Relaxed structures: Y2Nb2C3

One point defect at a time was put into Y2Nb2C3: Nb interstitial; N interstitial. The perfect cell has 35 atoms. Its lattice was held, and the atoms relaxed.

Y2Nb2C3 (P-1), relaxed in r2SCAN+D3(BJ):
{"group": "P-1", "cell": {"a": 3.395, "b": 5.768, "c": 6.075, "alpha": 72.66, "beta": 73.78, "gamma": 90.0}, "sites": [["C", "1a", 0, 0, 0], ["C", "2i", 0.2548, 0.7306, 0.4903], ["Nb", "2i", 0.1481, 0.3355, 0.7038], ["Y", "2i", 0.3888, 0.1642, 0.2221]]}

A neutral Nb interstitial in Y2Nb2C3 (P-1), 35-atom cell, relaxed in r2SCAN:
36
Lattice="-5.8612 5.1097 0.0207 -4.0632 -5.1097 -5.4901 -1.798 -6.813 5.5107" pbc="T T T"
Y -5.66 -3.445 -4.873
C -7.492 -1.696 -3.898
Nb -8.708 -3.41 -3.556
Nb -8.83 0.133 -3.618
Y -5.54 -3.267 -2.199
Nb -7.123 -5.351 -1.75
Nb -6.932 1.734 -1.752
Nb -7.218 -1.398 -1.734
C -8.25 -3.417 -1.452
C -8.322 -6.902 -1.383
C -2.408 -1.75 -1.333
C -8.37 0.18 -1.257
Y -4.212 -0.06 -0.86
Y -4.254 -6.764 -0.838
Y -10.11 -5.1 -0.848
Nb -3.73 -3.371 -0.432
C -5.754 -5.001 -0.082
C -5.73 -1.818 -0.082
C -5.836 -8.506 0.038
C -11.657 -6.817 0.036
C -5.802 1.694 0.06
Y -7.441 -3.422 0.897
Y -7.438 -6.821 1.014
Y -1.523 -1.68 0.99
Y -7.351 -0.034 1.014
C -3.435 -6.838 1.515
C -9.282 -5.093 1.544
C -3.32 -3.431 1.553
C -3.428 -0.006 1.561
Nb -4.725 -8.568 1.887
Nb -4.653 -5.151 1.886
Nb -4.698 -1.754 1.854
Nb -2.908 -6.915 3.651
Nb -2.906 -3.406 3.666
C -4.188 -5.156 3.971
Y -6.032 -3.43 4.673

A neutral Nb interstitial in Y2Nb2C3 (P-1), 35-atom cell, relaxed in PBEsol:
36
Lattice="-5.8012 5.0614 0.0084 -4.0329 -5.0612 -5.452 -1.768 -6.7483 5.4602" pbc="T T T"
Y -5.624 -3.415 -4.845
C -7.419 -1.675 -3.89
Nb -8.746 0.12 -3.595
Nb -8.638 -3.375 -3.544
Y -5.455 -3.214 -2.219
Nb -7.05 -5.277 -1.759
Nb -6.87 1.715 -1.762
Nb -7.15 -1.402 -1.73
C -8.245 -6.837 -1.386
C -8.18 -3.382 -1.446
C -2.394 -1.737 -1.325
C -8.298 0.182 -1.266
Y -4.167 -0.055 -0.854
Y -4.211 -6.704 -0.839
Y -10.004 -5.054 -0.85
Nb -3.723 -3.345 -0.42
C -5.675 -4.933 -0.102
C -5.664 -1.812 -0.105
C -5.775 -8.425 0.035
C -11.541 -6.755 0.012
C -5.75 1.674 0.05
Y -7.358 -3.391 0.873
Y -7.358 -6.75 0.973
Y -1.508 -1.667 0.972
Y -7.276 -0.042 0.985
C -3.384 -6.773 1.482
C -9.167 -5.049 1.509
C -3.27 -3.397 1.544
C -3.397 -0.014 1.531
Nb -4.665 -8.48 1.87
Nb -4.607 -5.098 1.861
Nb -4.654 -1.743 1.85
Nb -2.864 -6.842 3.611
Nb -2.862 -3.379 3.634
C -4.152 -5.108 3.936
Y -5.957 -3.401 4.627

A neutral Nb interstitial in Y2Nb2C3 (P-1), 35-atom cell, relaxed in r2SCAN+D3(BJ):
36
Lattice="-5.833 5.0919 0.0106 -4.0531 -5.0919 -5.4759 -1.78 -6.7891 5.4865" pbc="T T T"
Y -5.645 -3.429 -4.86
C -7.463 -1.689 -3.901
Nb -8.68 -3.397 -3.554
Nb -8.799 0.131 -3.615
Y -5.517 -3.272 -2.203
Nb -7.091 -5.336 -1.758
Nb -6.892 1.728 -1.764
Nb -7.176 -1.392 -1.744
C -8.211 -3.402 -1.456
C -8.286 -6.882 -1.387
C -2.395 -1.742 -1.331
C -8.331 0.179 -1.267
Y -10.062 -5.082 -0.864
Y -4.192 -0.058 -0.866
Y -4.233 -6.741 -0.846
Nb -3.717 -3.356 -0.44
C -5.724 -4.981 -0.092
C -5.701 -1.812 -0.091
C -5.807 -8.475 0.029
C -11.601 -6.792 0.017
C -5.775 1.688 0.052
Y -7.404 -3.409 0.885
Y -7.399 -6.795 0.999
Y -1.515 -1.673 0.987
Y -7.315 -0.035 1
C -3.414 -6.813 1.498
C -9.235 -5.074 1.519
C -3.303 -3.419 1.54
C -3.412 -0.007 1.548
Nb -4.683 -1.749 1.845
Nb -4.705 -8.536 1.878
Nb -4.637 -5.132 1.873
Nb -2.878 -6.888 3.628
Nb -2.878 -3.396 3.646
C -4.162 -5.137 3.952
Y -5.995 -3.419 4.642

A neutral N interstitial in Y2Nb2C3 (P-1), 35-atom cell, relaxed in r2SCAN:
{"group": "P-1", "cell": {"a": 7.776, "b": 8.53, "c": 8.945, "alpha": 81.06, "beta": 69.68, "gamma": 87.92}, "sites": [["C", "1a", 0, 0, 0], ["C", "2i", 0.0633, 0.5553, 0.2842], ["C", "2i", 0.1349, 0.645, 0.9139], ["C", "2i", 0.2081, 0.2035, 0.1904], ["C", "2i", 0.2693, 0.7472, 0.4862], ["C", "2i", 0.3325, 0.8437, 0.1137], ["C", "2i", 0.398, 0.3993, 0.3998], ["C", "2i", 0.4653, 0.9549, 0.6818], ["N", "1b", 0, 0, 0.5], ["Nb", "2i", 0.0734, 0.7768, 0.1101], ["Nb", "2i", 0.126, 0.4217, 0.0887], ["Nb", "2i", 0.2626, 0.9771, 0.3186], ["Nb", "2i", 0.3245, 0.6221, 0.2892], ["Nb", "2i", 0.476, 0.1769, 0.5132], ["Y", "2i", 0.0767, 0.2934, 0.4668], ["Y", "2i", 0.1183, 0.9029, 0.7282], ["Y", "2i", 0.2793, 0.4989, 0.6651], ["Y", "2i", 0.3247, 0.0962, 0.9332], ["Y", "2i", 0.4784, 0.7035, 0.8633]]}

A neutral N interstitial in Y2Nb2C3 (P-1), 35-atom cell, relaxed in PBEsol:
{"group": "P-1", "cell": {"a": 7.699, "b": 8.462, "c": 8.859, "alpha": 81.16, "beta": 69.53, "gamma": 88.01}, "sites": [["C", "1a", 0, 0, 0], ["C", "2i", 0.0619, 0.5553, 0.2855], ["C", "2i", 0.1362, 0.6448, 0.9131], ["C", "2i", 0.2086, 0.2034, 0.1902], ["C", "2i", 0.2678, 0.7474, 0.487], ["C", "2i", 0.3339, 0.8432, 0.1126], ["C", "2i", 0.3982, 0.3994, 0.3998], ["C", "2i", 0.4629, 0.9548, 0.6831], ["N", "1b", 0, 0, 0.5], ["Nb", "2i", 0.0723, 0.7763, 0.1113], ["Nb", "2i", 0.1267, 0.4222, 0.0879], ["Nb", "2i", 0.2626, 0.9767, 0.3193], ["Nb", "2i", 0.3255, 0.6228, 0.288], ["Nb", "2i", 0.4747, 0.1764, 0.5141], ["Y", "2i", 0.0765, 0.2943, 0.4664], ["Y", "2i", 0.1187, 0.9019, 0.7288], ["Y", "2i", 0.2791, 0.4998, 0.6647], ["Y", "2i", 0.3245, 0.0953, 0.9337], ["Y", "2i", 0.478, 0.7042, 0.8629]]}

A neutral N interstitial in Y2Nb2C3 (P-1), 35-atom cell, relaxed in r2SCAN+D3(BJ):
{"group": "P-1", "cell": {"a": 7.743, "b": 8.505, "c": 8.909, "alpha": 81.09, "beta": 69.52, "gamma": 87.96}, "sites": [["C", "1a", 0, 0, 0], ["C", "2i", 0.0633, 0.555, 0.2846], ["C", "2i", 0.1349, 0.6453, 0.9136], ["C", "2i", 0.2085, 0.2035, 0.1902], ["C", "2i", 0.2695, 0.747, 0.4862], ["C", "2i", 0.3326, 0.844, 0.1134], ["C", "2i", 0.398, 0.3993, 0.3998], ["C", "2i", 0.4647, 0.9546, 0.6822], ["N", "1b", 0, 0, 0.5], ["Nb", "2i", 0.0724, 0.7767, 0.1108], ["Nb", "2i", 0.1271, 0.4217, 0.0879], ["Nb", "2i", 0.2629, 0.9771, 0.3185], ["Nb", "2i", 0.3256, 0.6221, 0.2884], ["Nb", "2i", 0.4749, 0.177, 0.5138], ["Y", "2i", 0.0765, 0.2935, 0.4669], ["Y", "2i", 0.1185, 0.9028, 0.7282], ["Y", "2i", 0.2791, 0.4988, 0.6654], ["Y", "2i", 0.3245, 0.0965, 0.9329], ["Y", "2i", 0.478, 0.7031, 0.8637]]}
